Relaxed structures: amorphous SiO2/HfO2 with an oxide layer of 50% Al and 50% Sm

Each slab has the added oxide between SiO2 below and HfO2 above. Learned potentials melted, quenched and relaxed it. DFT then relaxed only its middle, for up to 12 steps.

A slab (Al4Hf24O108Si24Sm4), relaxed in r2SCAN:
164
Lattice="10.5 0 0 0 10.5 0 0 0 29" pbc="T T F"
O 8.869 8.301 5.337
O 10.175 5.834 5.458
O 0.759 0.532 5.594
O 0.396 3.266 5.64
O 6.502 7.397 5.584
O 6.655 10.052 5.587
O 6.299 2.237 5.723
O 8.28 4 5.738
O 0.887 8.255 5.899
Si 10.03 7.358 6.025
Si 7.415 8.677 5.981
Si 9.808 4.388 6.133
O 5.803 4.938 6.136
Si 6.811 3.659 6.33
Si 0.844 1.93 6.445
Si 6.358 0.833 6.568
Si 0.954 9.727 6.58
Si 6.037 6.415 6.779
O 2.39 1.992 7.008
O 2.43 9.941 7.248
O 4.859 0.7 7.284
O 4.779 7.23 7.421
O 7.738 0.859 7.467
O 10.222 1.77 7.644
O 9.678 7.114 7.588
O 7.6 8.695 7.624
O 10.159 9.803 7.602
Si 3.263 0.778 7.718
O 9.866 4.404 7.747
O 6.827 3.411 7.926
O 7.197 6.24 7.938
Si 9.21 0.554 8.114
Si 8.287 7.394 8.356
O 2.878 5.903 8.489
O 4.265 3.652 8.745
Si 3.914 7.117 8.764
Si 10.454 3.942 9.144
Si 5.864 3.469 9.248
O 1.535 3.782 9.188
O 2.941 8.324 9.207
O 3.332 0.885 9.314
Si 3.001 4.5 9.31
O 9.061 0.285 9.703
O 8.303 7.788 9.886
O 6.352 2.145 10.045
O 4.857 6.865 10.051
O 5.488 9.828 10.064
O 0.759 9.269 10.232
O 6.021 4.656 10.334
O 9.568 3.864 10.395
Si 4.195 0.203 10.531
Si 2.228 8.699 10.617
O 3.406 4.819 10.847
Si 10.186 10.309 10.839
Hf 7.224 9.2 10.911
Si 4.865 5.567 11.041
O 0.49 1.132 11.301
O 3.126 9.812 11.351
O 4.571 1.33 11.635
Si 6.157 1.742 11.635
O 2.184 7.531 11.71
O 0.281 5.906 11.817
O 9.249 9.619 11.954
O 6.911 0.368 12.067
O 6.54 8.086 12.293
Hf 9.447 4.655 12.477
O 7.787 5.539 12.479
O 5.023 5.939 12.579
O 6.476 2.875 12.682
Si 1.096 6.922 12.746
Si 0.563 1.723 12.825
O 9.925 2.812 13.076
O 2.059 2.232 13.204
Al 6.62 6.509 13.279
O 0.205 8.01 13.562
O 0.192 0.539 13.847
Al 9.767 9.527 13.785
O 1.836 6.134 13.979
Sm 5.969 9.451 14.037
O 9.773 5.347 14.455
O 8.113 9.888 14.475
O 6.21 5.18 14.715
Sm 3.929 5.713 14.735
O 7.447 7.363 14.681
Si 2.432 2.412 14.794
Sm 6.132 2.901 14.799
O 4.6 7.893 14.834
O 3.769 3.315 14.95
O 5.375 0.771 15.388
O 2.778 0.854 15.422
O 1.143 2.837 15.608
O 8.16 3.36 15.599
Hf 8.05 5.495 15.57
O 10.186 9.515 15.647
Hf 0.559 6.531 15.681
Sm 9.757 1.761 15.928
O 1.825 7.956 16.236
Hf 8.236 8.825 16.196
Si 4.101 0.562 16.321
Al 1.282 9.556 16.302
O 9.295 7.085 16.469
Al 4.749 7.976 16.622
O 6.329 8.774 16.736
O 4.279 6.279 16.926
O 3.8 9.566 16.934
O 1.016 5.273 17.122
O 8.275 0.215 17.289
O 1.076 0.296 17.45
O 7.526 5.391 17.447
O 4.324 1.25 17.803
O 10.282 2.679 18.302
O 4.545 3.979 18.356
O 4.571 7.942 18.733
O 7.217 2.712 18.828
Hf 0.853 4.434 18.839
Hf 4.295 5.922 18.908
Hf 4.322 9.798 18.997
Hf 7.818 0.894 19.055
Hf 0.819 1.178 19.144
Hf 7.728 4.589 19.121
O 2.167 2.8 19.297
Hf 4.066 2.505 19.368
O 2.669 0.14 19.717
O 6.043 0.093 19.657
O 9.605 0.273 19.742
O 9.624 5.066 19.665
O 2.51 5.414 19.667
O 6.076 5.444 19.792
O 0.817 1.486 21.353
O 4.32 1.481 21.352
O 7.825 1.485 21.357
O 0.821 6.737 21.365
O 4.323 6.732 21.362
O 7.828 6.734 21.361
O 4.325 9.454 21.547
O 0.824 4.209 21.561
O 4.32 4.205 21.55
O 7.825 4.208 21.556
O 0.825 9.456 21.553
O 7.829 9.457 21.55
Hf 2.575 0.071 21.832
Hf 6.077 0.072 21.836
Hf 9.576 0.076 21.839
Hf 2.573 5.323 21.848
Hf 6.073 5.322 21.842
Hf 9.575 5.326 21.849
Hf 0.822 2.734 22.943
Hf 4.321 2.734 22.938
Hf 7.823 2.736 22.943
Hf 0.825 7.99 22.948
Hf 4.326 7.988 22.942
Hf 7.827 7.988 22.943
O 2.571 1.441 23.304
O 6.072 1.441 23.309
O 9.573 1.443 23.313
O 2.575 6.695 23.319
O 6.078 6.692 23.313
O 9.574 6.696 23.323
O 2.574 3.882 23.375
O 6.069 3.883 23.366
O 9.572 3.885 23.375
O 2.578 9.137 23.366
O 6.076 9.134 23.364
O 9.576 9.139 23.37

A slab (Al4Hf24O108Si24Sm4), relaxed in r2SCAN:
164
Lattice="10.5 0 0 0 10.5 0 0 0 29" pbc="T T F"
O 4.819 0.511 5.302
O 2.461 5.691 5.465
O 5.513 8.206 5.454
O 10.147 10.12 5.542
O 2.208 0.648 5.63
O 5.112 5.533 5.643
O 7.657 6.452 5.607
O 1.726 8.403 5.569
O 7.354 10.024 5.57
O 3.628 3.132 5.656
O 10.402 6.494 5.836
Si 5.764 9.775 5.897
Si 3.611 1.467 5.979
Si 6.106 6.777 6.046
Si 1.202 9.896 6.048
Si 3.704 4.766 6.068
Si 1.471 6.856 6.103
Si 8.765 9.824 6.386
Si 8.962 6.721 6.578
O 8.879 8.307 6.983
O 5.441 9.821 7.504
O 8.666 0.412 7.576
O 3.866 1.414 7.579
O 8.414 3.063 7.724
O 3.632 4.993 7.689
O 1.766 6.825 7.712
O 6.324 6.992 7.651
O 1.096 9.805 7.653
O 8.94 5.704 7.857
Si 5.03 0.634 8.396
O 6.371 1.542 8.446
Si 7.987 1.631 8.373
Si 3.048 6.274 8.534
Si 8.961 4.293 8.654
O 4.09 7.516 8.732
O 0.04 3.918 9.015
Si 5.664 7.316 9.051
O 0.96 1.385 9.236
Si 0.893 10.265 9.209
O 6.289 8.628 9.689
O 4.416 0.52 9.855
O 8.589 1.515 9.89
O 9.959 9.823 9.872
Si 0.712 2.783 10.012
O 2.59 5.91 10.024
O 8.213 4.553 10.064
O 6.037 6.125 10.116
O 2.166 9.642 10.058
O 2.202 3.358 10.36
Si 8.908 0.19 10.842
Si 3.436 10.236 10.881
Si 7.052 5.213 10.953
Si 2.351 4.767 11.118
Si 6.19 9.164 11.208
O 7.324 10.297 11.168
O 10.408 2.678 11.386
O 6.249 3.97 11.559
O 4.597 9.305 11.577
O 2.78 0.605 12.075
O 3.705 4.715 12.069
O 1.196 5.1 12.196
O 6.651 8.039 12.249
O 9.575 0.109 12.294
O 7.886 5.83 12.275
O 4.668 2.284 12.585
Si 5.008 3.841 12.573
Sm 9.629 3.947 12.894
Si 7.756 7.29 13.116
Si 3.429 1.49 13.266
O 9.203 7.928 13.281
Al 9.455 9.633 13.735
O 2.38 2.551 13.891
O 5.307 4.495 13.995
Sm 2.386 5.051 14.192
O 9.127 2.194 14.267
O 4.034 0.516 14.42
O 7.064 7.124 14.589
O 7.888 9.947 14.605
O 0.342 4.248 14.83
O 6.374 1.723 15.031
O 0.095 10.174 15.007
Al 7.99 1.18 15.116
Sm 0.648 1.944 15.243
O 1.315 6.824 15.16
Hf 5.92 5.621 15.55
Si 5.035 1.068 15.604
O 3.908 6.218 15.553
O 7.784 4.809 15.941
Sm 9.937 5.89 16.233
Hf 7.225 8.711 16.209
O 4.214 2.189 16.413
O 9.132 8.196 16.497
O 5.461 10.234 16.525
O 8.709 0.792 16.743
Hf 2.503 7.153 16.694
O 6.188 7.141 17.028
Hf 10.312 9.819 17.054
O 5.662 4.63 17.302
O 0.858 1.188 17.356
O 1.584 8.863 17.532
Al 7.548 4.137 17.625
O 1.364 5.846 17.616
O 9.311 4.622 17.982
O 6.895 2.505 18.059
O 7.237 9.304 18.119
Hf 4.577 3.015 18.207
O 2.564 3.418 18.328
O 3.699 6.631 18.318
Hf 5.396 10.179 18.659
Hf 8.236 1.125 18.751
Hf 5.641 6.194 18.846
O 9.454 9.872 18.962
O 4.406 1.284 19.056
Hf 1.088 2.181 19.108
O 4.022 8.966 19.144
O 9.635 2.308 19.259
O 7.265 4.946 19.279
Hf 2.489 5.328 19.362
O 9.183 7.207 19.535
Hf 2.158 9.062 19.535
O 4.444 4.604 19.6
Al 8.138 8.663 19.664
Hf 9.241 5.354 19.852
O 6.803 0.309 20.007
O 1.452 0.4 19.973
O 0.834 4.176 20.02
O 1.549 7.248 20.023
O 6.566 7.597 19.986
O 2.678 2.15 21.627
O 7.93 2.15 21.645
O 2.673 5.648 21.626
O 7.925 5.654 21.644
O 2.679 9.163 21.628
O 7.934 9.16 21.645
O 0.148 2.15 21.831
O 5.404 2.152 21.837
O 0.145 5.649 21.827
O 5.4 5.654 21.83
O 0.151 9.152 21.832
O 5.405 9.155 21.836
Hf 1.265 0.402 22.113
Hf 6.519 0.403 22.13
Hf 1.261 3.9 22.11
Hf 6.515 3.903 22.127
Hf 1.26 7.401 22.109
Hf 6.515 7.403 22.127
Hf 9.182 2.148 23.227
Hf 3.925 2.151 23.217
Hf 9.179 5.648 23.226
Hf 3.923 5.651 23.215
Hf 3.927 9.155 23.215
Hf 9.184 9.15 23.227
O 2.634 0.407 23.588
O 5.074 0.402 23.649
O 7.888 0.402 23.606
O 10.331 0.399 23.648
O 2.63 3.903 23.584
O 5.07 3.905 23.645
O 7.884 3.901 23.601
O 10.327 3.899 23.645
O 2.631 7.404 23.578
O 5.07 7.402 23.646
O 7.885 7.403 23.601
O 10.327 7.396 23.643

A slab (Al4Hf24O108Si24Sm4), relaxed in r2SCAN:
164
Lattice="10.5 0 0 0 10.5 0 0 0 29" pbc="T T F"
O 3.666 2.724 5.342
O 3.032 5.545 5.265
O 1.016 7.548 5.3
O 10.329 9.98 5.491
O 8.821 7.913 5.566
O 4.324 0.111 5.727
O 6.169 8.656 5.69
O 1.853 0.997 5.873
O 6.963 6.157 5.93
Si 2.386 6.914 5.947
O 3.54 8.05 5.928
O 9.912 2.078 5.987
Si 3.625 4.202 6.032
Si 10.304 8.427 5.969
Si 3.38 1.358 6.194
Si 7.364 7.682 6.234
Si 0.332 0.782 6.309
Si 4.714 9.126 6.271
O 7.902 3.769 6.419
O 5.187 4.408 6.399
O 10.488 4.592 6.71
Si 6.7 4.818 6.776
Si 9.413 3.357 6.854
O 2.556 3.998 7.255
O 1.871 6.428 7.431
O 10.494 8.426 7.599
Si 1.29 4.928 7.667
O 3.558 1.579 7.801
O 7.48 7.823 7.833
O 0.295 0.471 7.912
O 4.841 9.188 7.873
O 9.469 2.91 8.415
O 6.757 5.049 8.387
Si 10.331 9.633 8.688
O 4.723 3.605 9.015
Si 4.182 2.044 9.209
O 0.79 4.725 9.161
O 8.803 9.647 9.234
Si 7.671 8.482 9.306
O 5.31 0.884 9.438
Si 4.966 9.786 9.37
Si 10.045 3.803 9.646
Si 6.093 4.262 9.66
O 0.917 9.28 9.797
O 6.29 9.027 9.942
O 8.872 4.791 10.178
O 3.583 9.583 10.162
O 8.229 7.382 10.389
O 3.2 2.002 10.511
O 6.709 3.026 10.544
O 0.166 2.9 10.813
O 6.359 5.493 10.752
Si 2.181 8.95 10.753
Si 7.946 5.885 10.899
O 2.46 7.437 11.103
Si 3.346 2.143 12.14
Si 6.43 2.684 12.129
O 0.845 5.231 12.145
O 1.651 9.734 12.095
Si 0.637 3.67 12.186
O 4.814 2.837 12.369
O 8.451 5.862 12.486
O 7.201 1.364 12.577
O 2.062 3.011 12.654
Sm 2.47 6.423 13.037
O 3.361 0.843 13.083
O 9.752 3.444 13.065
O 7.087 3.821 13.116
Si 8.539 4.443 13.403
Si 2.359 10.123 13.49
Sm 9.308 7.746 13.754
O 3.367 8.877 13.852
O 8.821 9.973 14.021
Al 8.035 1.117 14.084
O 0.895 7.51 14.166
O 1.257 10.464 14.61
O 4.285 6.628 14.736
O 8.698 4.884 14.932
O 7.436 7.645 14.996
O 9.43 1.714 15.13
Al 10.134 0.088 15.187
Si 3.965 8.159 15.209
O 6.861 0.873 15.357
O 2.062 5.468 15.39
O 5.228 8.954 15.79
Al 1.146 6.871 15.853
Hf 7.151 9.537 15.883
O 5.955 4.847 16.149
O 9.782 7.013 16.102
Hf 3.864 5.041 16.208
Hf 7.566 6.013 16.181
O 2.64 8.124 16.2
O 3.075 3.146 16.336
O 9.345 9.655 16.485
Sm 9.731 3.054 17.024
O 8.12 4.681 17.744
O 3.924 6.416 17.699
O 1.031 6.885 17.762
O 7.636 7.31 17.84
Hf 9.817 8.143 17.821
Sm 6.335 3.126 17.893
O 0.899 4.316 17.93
O 7.129 9.729 17.891
O 0.676 1.706 18.133
O 1.025 9.328 18.071
Hf 2.416 2.997 18.176
O 4.292 4.014 18.218
O 8.288 1.907 18.315
Hf 2.708 8.06 18.326
O 4.552 8.98 18.369
Al 6.223 8.3 18.69
O 2.923 1.302 19.178
O 5.87 1.392 19.281
Hf 0.993 0.237 19.432
Hf 7.737 0.408 19.438
Hf 0.799 5.567 19.508
O 9.627 6.927 19.502
Hf 4.429 0.084 19.613
Hf 4.342 5.526 19.551
Hf 7.926 5.687 19.555
O 5.995 6.785 19.604
O 2.602 6.731 19.842
O 9.566 9.92 19.765
O 6.282 4.296 19.928
O 2.514 4.182 20.001
O 2.603 9.467 20.036
O 9.586 4.421 20.055
O 6.259 9.446 20.119
O 0.871 0.21 21.664
O 4.378 0.212 21.659
O 7.881 0.207 21.668
O 0.867 5.458 21.664
O 4.377 5.457 21.66
O 7.873 5.457 21.664
O 4.38 8.188 21.844
O 0.872 2.933 21.853
O 4.374 2.936 21.853
O 7.872 2.929 21.853
O 0.876 8.186 21.856
O 7.882 8.182 21.855
Hf 2.622 4.054 22.146
Hf 6.126 4.054 22.147
Hf 9.621 4.052 22.146
Hf 2.629 9.305 22.142
Hf 6.132 9.305 22.142
Hf 9.628 9.306 22.153
Hf 0.874 1.469 23.245
Hf 4.376 1.47 23.242
Hf 7.874 1.468 23.249
Hf 0.873 6.719 23.245
Hf 4.375 6.722 23.237
Hf 7.875 6.717 23.246
O 2.63 0.181 23.61
O 6.126 0.181 23.612
O 9.629 0.18 23.625
O 2.623 5.433 23.61
O 6.126 5.432 23.616
O 9.623 5.428 23.616
O 2.623 2.622 23.673
O 6.123 2.623 23.677
O 9.622 2.621 23.674
O 2.629 7.872 23.667
O 6.123 7.873 23.668
O 9.626 7.87 23.681

A slab (Al4Hf24O108Si24Sm4), relaxed in r2SCAN:
164
Lattice="10.5 0 0 0 10.5 0 0 0 29" pbc="T T F"
O 9.397 2.346 5.209
O 0.727 4.237 5.243
O 8.346 4.826 5.216
Si 9.644 3.925 5.611
O 1.41 1.772 5.679
O 10.32 10.194 5.7
O 6.551 6.678 5.823
O 3.377 3.662 5.886
Si 10.37 1.303 5.995
Si 1.814 3.294 6.089
O 2.364 9.515 6.204
Si 7.235 5.285 6.333
O 4.699 8.564 6.428
O 6.019 4.172 6.478
O 4.219 6.012 6.748
Si 0.819 9.331 6.655
Si 5.361 7.169 6.815
Si 4.443 4.417 6.87
O 0.429 7.787 6.983
O 9.6 4.135 7.198
Si 3.451 9.07 7.332
O 9.992 1.498 7.577
O 1.483 3.366 7.687
O 7.773 5.666 7.842
O 2.749 7.837 8.17
O 0.869 9.965 8.155
Si 0.24 4.218 8.316
Si 1.226 7.245 8.332
O 5.928 7.349 8.342
O 4.053 10.207 8.335
O 4.112 3.984 8.395
O 0.948 5.666 8.428
Si 10.428 0.563 8.83
Si 7.317 6.805 8.895
O 8.184 8.138 9.225
O 6.519 10.277 9.302
O 9.113 0.013 9.58
Si 4.965 0.152 9.559
O 4.774 1.741 9.722
Si 4.14 3.229 9.83
O 10.486 3.683 9.803
O 0.711 7.695 9.823
O 0.845 1.279 9.947
Si 7.842 9.586 9.919
O 7.114 6.008 10.261
O 2.626 3.202 10.388
Si 1.079 2.742 10.61
O 4.437 9.774 10.805
O 5.137 4.009 10.876
O 9.572 6.178 11.334
Si 0.228 7.377 11.345
O 7.674 9.472 11.549
Si 8.01 5.892 11.576
O 10.213 8.716 12.021
O 0.756 2.833 12.161
O 7.56 4.402 12.17
Si 5.969 3.889 12.259
O 1.407 6.842 12.326
Si 4.086 9.952 12.359
O 3.567 0.982 12.556
Al 9.118 9.87 12.603
O 7.449 6.96 12.663
O 2.997 8.883 12.841
O 9.565 0.971 12.852
O 5.699 2.392 12.884
Al 6.794 8.509 13.198
O 5.48 9.726 13.182
Si 0.129 2.034 13.444
O 5.51 4.895 13.444
Si 2.426 7.469 13.422
Si 4.162 2.165 13.487
O 3.614 6.393 13.541
O 3.485 3.613 13.583
O 8.163 9.338 14.057
O 1.34 1.28 14.211
O 9.873 3.049 14.443
Si 4.011 5.062 14.37
Sm 7.301 5.73 14.699
O 6.184 7.848 14.834
O 1.94 7.692 14.941
O 4.11 1.545 15.03
Sm 6.312 0.229 15.21
O 6.873 2.291 15.514
Al 2.376 1.221 15.556
O 2.853 4.815 15.586
O 5.136 5.536 15.708
Al 8.786 8.787 15.711
O 10.415 9.245 15.887
O 8.631 7.051 15.995
Sm 8.977 2.683 16.365
O 7.615 4.588 16.577
Hf 5.253 7.574 16.617
Hf 1.409 8.436 16.697
O 7.958 10.037 16.665
O 2.317 10.332 16.651
O 1.646 2.346 16.763
O 5.168 9.615 16.84
Sm 5.527 3.454 16.862
Hf 1.686 4.303 17.033
O 10.232 4.537 17.045
O 3.462 7.475 17.624
Hf 8.82 5.779 17.759
O 10.037 1.165 17.936
O 0.183 7.03 17.854
O 6.723 7.133 17.89
O 3.926 1.907 17.975
O 6.864 1.713 18.109
Hf 1.447 0.803 18.323
Hf 5.007 0.284 18.578
Hf 8.353 0.255 18.62
O 2.596 4.372 18.738
O 1.087 9.342 18.735
O 8.301 4.241 19.01
O 5.395 3.938 19.137
O 6.564 9.733 19.275
O 3.651 9.695 19.408
O 8.932 9.12 19.567
Hf 3.649 2.996 19.728
Hf 3.499 7.781 19.662
Hf 0.042 7.891 19.675
Hf 7.112 7.91 19.744
Hf 7.099 2.96 19.783
O 8.796 6.683 19.919
O 2.024 1.641 20.021
O 8.48 1.472 20.211
O 5.23 1.569 20.248
O 1.785 6.953 20.238
O 5.274 7.043 20.203
O 0.021 2.801 21.85
O 3.527 2.797 21.847
O 7.027 2.799 21.848
O 3.526 8.049 21.86
O 0.019 8.052 21.862
O 7.028 8.051 21.861
O 0.028 0.272 22.048
O 3.528 0.27 22.045
O 7.029 0.271 22.048
O 0.029 5.525 22.055
O 3.529 5.523 22.051
O 7.03 5.524 22.053
Hf 1.778 1.386 22.331
Hf 5.28 1.385 22.331
Hf 8.778 1.389 22.333
Hf 1.779 6.638 22.345
Hf 5.281 6.637 22.344
Hf 8.778 6.641 22.348
Hf 0.029 4.049 23.437
Hf 3.529 4.048 23.434
Hf 7.03 4.048 23.436
Hf 0.027 9.305 23.443
Hf 3.528 9.304 23.44
Hf 7.029 9.303 23.442
O 1.778 2.755 23.802
O 5.278 2.754 23.803
O 8.777 2.756 23.808
O 1.776 8.009 23.815
O 5.277 8.008 23.816
O 8.776 8.009 23.823
O 1.782 5.196 23.868
O 5.279 5.195 23.866
O 8.78 5.197 23.869
O 1.78 10.451 23.862
O 5.277 10.451 23.863
O 8.779 10.452 23.865

A slab (Al4Hf24O108Si24Sm4), relaxed in r2SCAN:
164
Lattice="10.5 0 0 0 10.5 0 0 0 29" pbc="T T F"
O 6.332 1.3 5.331
O 9.19 0.723 5.352
O 3.861 0.31 5.495
O 1.359 10.039 5.578
O 3.289 8.157 5.758
O 3.444 5.372 5.911
Si 7.74 1.018 6.106
Si 2.856 9.693 6.141
Si 10.483 0.13 6.223
Si 4.929 1.329 6.185
O 4.402 2.863 6.265
Si 3.821 6.833 6.537
O 5.456 6.79 6.554
O 7.414 4.981 6.824
O 1.947 3.514 6.91
Si 3.469 4.04 6.86
O 8.003 7.577 6.92
O 7.447 10.14 6.887
O 0.426 1.409 7.093
O 7.867 2.301 7.092
O 9.841 3.925 7.058
O 9.927 9.384 7.096
Si 6.879 6.454 7.249
Si 0.567 2.962 7.485
Si 8.284 3.799 7.52
Si 8.409 9.022 7.525
O 5.157 0.792 7.719
O 3.045 9.826 7.771
O 3.082 6.84 8.016
O 3.98 4.497 8.366
O 5.314 8.679 8.539
Si 4.472 10.071 8.544
O 6.716 6.516 8.868
O 0.556 2.949 9.103
O 8.104 3.951 9.112
Si 3.336 5.74 9.149
O 8.279 9.181 9.117
Si 5.7 7.511 9.655
O 2.06 5.105 9.871
O 4.1 0.058 10.032
O 4.34 6.57 10.115
O 2.74 2.463 10.184
Si 1.569 3.569 10.197
Si 7.664 3.702 10.64
Si 8.814 9.14 10.7
O 7.434 2.138 10.901
Si 3.326 1.169 10.961
O 10.353 9.633 11.022
O 6.36 4.58 11.113
O 6.017 8.102 11.066
O 7.823 10.157 11.412
O 8.753 7.707 11.491
O 2.125 0.297 11.636
O 0.918 3.835 11.636
O 8.846 4.178 11.639
O 4.363 1.797 11.975
Si 7.933 1.114 12.072
O 1.778 8.119 12.104
Si 1.121 9.6 12.057
Sm 4.077 7.87 12.204
Si 10.171 4.337 12.512
Si 6.135 5.111 12.636
O 9.35 1.439 12.72
O 10.091 5.987 12.905
Si 8.691 6.953 12.918
O 4.809 5.909 13.07
O 7.376 6.068 13.062
Al 5.173 1.036 13.247
O 4.752 9.786 13.223
O 6.907 1.125 13.332
O 6.205 3.801 13.616
O 0.88 9.799 13.719
O 10.405 3.608 13.912
O 8.819 7.808 14.317
Sm 1.051 7.131 14.44
O 3.236 7.89 14.522
O 4.344 1.264 14.782
O 2.438 5.194 14.755
Sm 9.078 1.831 14.871
O 1.221 1.71 15.029
Si 1.113 0.121 15.142
Si 6.817 3.761 15.113
Hf 4.38 9.478 15.116
O 8.344 4.137 15.178
O 5.911 8.07 15.313
Hf 1.207 3.812 15.469
Sm 4.337 6.176 15.485
O 6.787 2.252 15.733
Al 7.621 7.874 15.747
O 0.186 5.559 15.866
O 2.41 9.966 15.935
O 10.209 10.314 15.939
O 5.888 4.663 16.058
Al 5.224 1.652 16.221
O 5.417 10.465 16.582
O 7.876 6.466 16.713
O 10.053 2.983 16.782
Hf 9.127 5.025 17.025
O 7.864 9.097 17.167
O 1.806 3.541 17.437
O 4.724 2.629 17.606
O 0.825 8.212 17.614
O 4.189 8.174 17.579
O 3.986 5.345 17.724
Hf 9.744 9.631 17.928
O 7.746 3.745 18.039
Hf 2.501 9.43 18.03
Hf 5.861 4.432 18.142
Hf 6.05 9.522 18.224
O 1.092 0.378 18.345
O 9.12 0.997 18.395
Hf 0.419 2.281 18.47
Al 2.707 4.461 18.583
O 10.127 5.634 18.652
O 3.963 0.048 18.776
O 6.426 0.74 19.133
Hf 7.867 2.217 19.394
O 5.853 5.869 19.402
Hf 4.255 6.993 19.371
Hf 0.655 7.078 19.4
Hf 4.439 1.782 19.454
O 2.37 5.89 19.52
O 2.794 3.069 19.707
O 9.749 8.621 19.682
O 9.672 3.064 19.824
O 5.974 3.172 19.839
O 2.488 8.415 19.776
O 5.716 8.462 19.814
O 0.797 1.966 21.49
O 4.293 1.967 21.492
O 7.796 1.966 21.491
O 0.797 7.217 21.494
O 4.294 7.216 21.495
O 7.793 7.218 21.495
O 0.794 4.488 21.683
O 4.295 4.489 21.688
O 7.795 4.489 21.686
O 0.795 9.738 21.686
O 4.298 9.741 21.684
O 7.794 9.738 21.689
Hf 2.544 3.37 21.976
Hf 6.045 3.371 21.976
Hf 9.545 3.37 21.975
Hf 2.546 8.621 21.979
Hf 6.044 8.619 21.981
Hf 9.545 8.62 21.98
Hf 0.796 0.705 23.072
Hf 4.296 0.705 23.073
Hf 7.796 0.704 23.074
Hf 0.795 5.954 23.073
Hf 4.294 5.954 23.077
Hf 7.795 5.954 23.075
O 2.544 1.994 23.448
O 6.046 1.988 23.443
O 9.545 1.99 23.444
O 9.545 7.241 23.449
O 2.542 4.803 23.502
O 6.046 4.799 23.505
O 9.546 4.801 23.503
O 2.545 7.245 23.451
O 6.042 7.24 23.451
O 6.044 10.048 23.51
O 2.546 10.055 23.501
O 9.546 10.051 23.506

A slab (Al4Hf24O108Si24Sm4), relaxed in r2SCAN:
164
Lattice="10.5 0 0 0 10.5 0 0 0 29" pbc="T T F"
O 3.067 4.83 5.255
O 4.667 7.1 5.323
O 5.625 4.54 5.375
O 2.52 8.545 5.45
O 5.421 1.825 5.636
O 1.335 2.779 5.665
O 0.708 10.421 5.707
Si 4.436 5.567 5.769
O 0.04 7.7 5.785
O 4.965 9.688 5.768
O 9.241 5.176 5.895
O 7.597 3.036 6.134
Si 4.02 8.399 6.059
O 3.071 0.876 6.156
Si 5.995 3.208 6.24
Si 1.106 8.886 6.167
Si 1.522 1.25 6.27
Si 2.011 4.146 6.297
Si 4.64 0.647 6.401
Si 10.241 6.297 6.563
O 1.077 5.396 6.751
Si 8.636 4.002 6.865
O 4.352 5.691 7.39
O 9.753 3.099 7.606
O 2.792 3.655 7.65
O 3.855 8.33 7.689
O 1.115 1.322 7.815
O 5.402 3.393 7.764
O 1.316 8.785 7.794
O 5.012 0.699 7.985
O 7.817 4.798 8.021
O 9.558 6.74 7.982
Si 4.153 4.334 8.249
Si 10.461 2.067 8.623
Si 2.661 8.774 8.711
Si 8.626 5.834 8.951
O 9.232 1.185 9.248
O 3.01 10.191 9.363
Si 4.503 0.352 9.495
O 7.622 6.851 9.699
O 4.067 4.344 9.821
O 2.565 7.684 9.898
O 0.595 2.778 9.985
O 9.442 5.019 10.065
O 5.51 9.684 10.113
O 4.383 1.528 10.549
Si 8.663 1.387 10.763
O 8.011 2.928 10.975
O 5.523 6.056 11.02
O 7.734 0.142 11.096
Si 6.961 6.712 11.15
Si 4.33 4.99 11.255
Si 8.778 4.337 11.368
Si 6.418 9.771 11.44
Si 2.746 7.373 11.463
Si 0.456 2.608 11.621
O 2.975 5.771 11.661
O 9.916 1.351 11.807
O 6.974 8.205 11.853
O 7.874 5.588 12.024
O 4.077 8.036 12.172
O 10.016 3.863 12.313
O 1.438 7.85 12.268
O 1.79 2.454 12.426
O 4.718 3.895 12.39
O 5.711 0.097 12.644
Sm 3.806 1.734 12.637
Si 4.453 7.549 13.717
O 5.174 6.114 13.897
Si 1.437 8.033 13.901
Al 5.189 4.38 14.067
O 5.62 8.554 14.249
O 1.022 9.54 14.246
O 3.674 0.017 14.44
O 2.956 7.517 14.371
Al 5.404 10.292 14.366
O 0.298 7.084 14.528
Sm 7.989 7.437 14.464
O 6.688 3.71 14.669
Sm 8.944 3.406 15.018
O 4.199 3.342 15.097
O 8.782 5.633 15.342
O 6.422 0.788 15.413
O 0.548 4.267 15.511
O 8.69 9.306 15.591
Al 10.472 5.886 15.767
O 9.926 1.569 15.904
Hf 0.085 10.251 15.892
Si 3.223 10.034 16.037
O 2.127 0.712 16.293
O 6.779 7.568 16.266
Hf 5.914 2.874 16.471
Sm 2.186 3.04 16.481
O 2.362 8.705 16.561
O 4.73 9.762 16.613
Hf 6.835 9.637 16.699
O 7.878 2.952 17.156
O 0.228 6.668 17.342
O 4.489 1.959 17.569
O 5.688 4.61 17.584
O 2.345 4.932 17.822
O 0.119 10.433 17.846
O 7.871 0.327 17.914
Hf 2.329 7.09 17.881
Hf 6.24 6.708 17.962
Hf 9.42 1.78 18.159
O 0.675 2.812 18.213
O 4.255 6.739 18.235
O 8.065 5.882 18.367
O 6.61 8.617 18.56
Al 9.574 6.785 18.733
O 1.696 8.167 19.304
Hf 4.249 4.797 19.404
O 9.336 8.407 19.357
Hf 4.375 1.565 19.521
Hf 7.444 4.191 19.477
O 9.006 3.063 19.614
Hf 1.143 4.255 19.581
Hf 0.893 9.877 19.613
O 3.023 3.168 19.697
O 5.714 3.18 19.727
Hf 7.835 9.768 19.659
O 2.57 0.496 19.946
O 10.115 5.634 19.919
O 9.56 0.512 20.027
O 6.038 5.792 20.009
O 6.067 0.5 20.054
O 2.547 5.738 20.094
O 0.842 4.512 21.695
O 4.339 4.511 21.697
O 7.839 4.512 21.695
O 0.841 9.763 21.694
O 4.339 9.761 21.695
O 7.841 9.762 21.692
O 0.842 1.79 21.888
O 4.341 1.789 21.889
O 7.84 1.788 21.888
O 0.842 7.039 21.889
O 4.341 7.037 21.892
O 7.842 7.038 21.888
Hf 2.59 0.676 22.178
Hf 6.09 0.675 22.177
Hf 9.591 0.676 22.177
Hf 2.59 5.925 22.18
Hf 6.091 5.925 22.18
Hf 9.591 5.925 22.179
Hf 0.842 3.261 23.278
Hf 4.341 3.26 23.279
Hf 7.841 3.26 23.278
Hf 0.841 8.512 23.278
Hf 4.342 8.511 23.279
Hf 7.842 8.511 23.276
O 9.589 9.805 23.649
O 2.592 2.113 23.703
O 6.091 2.115 23.703
O 9.59 2.113 23.702
O 2.588 4.556 23.655
O 6.09 4.556 23.654
O 9.591 4.554 23.651
O 2.591 7.364 23.704
O 6.092 7.366 23.702
O 9.591 7.364 23.703
O 2.589 9.806 23.652
O 6.092 9.806 23.651
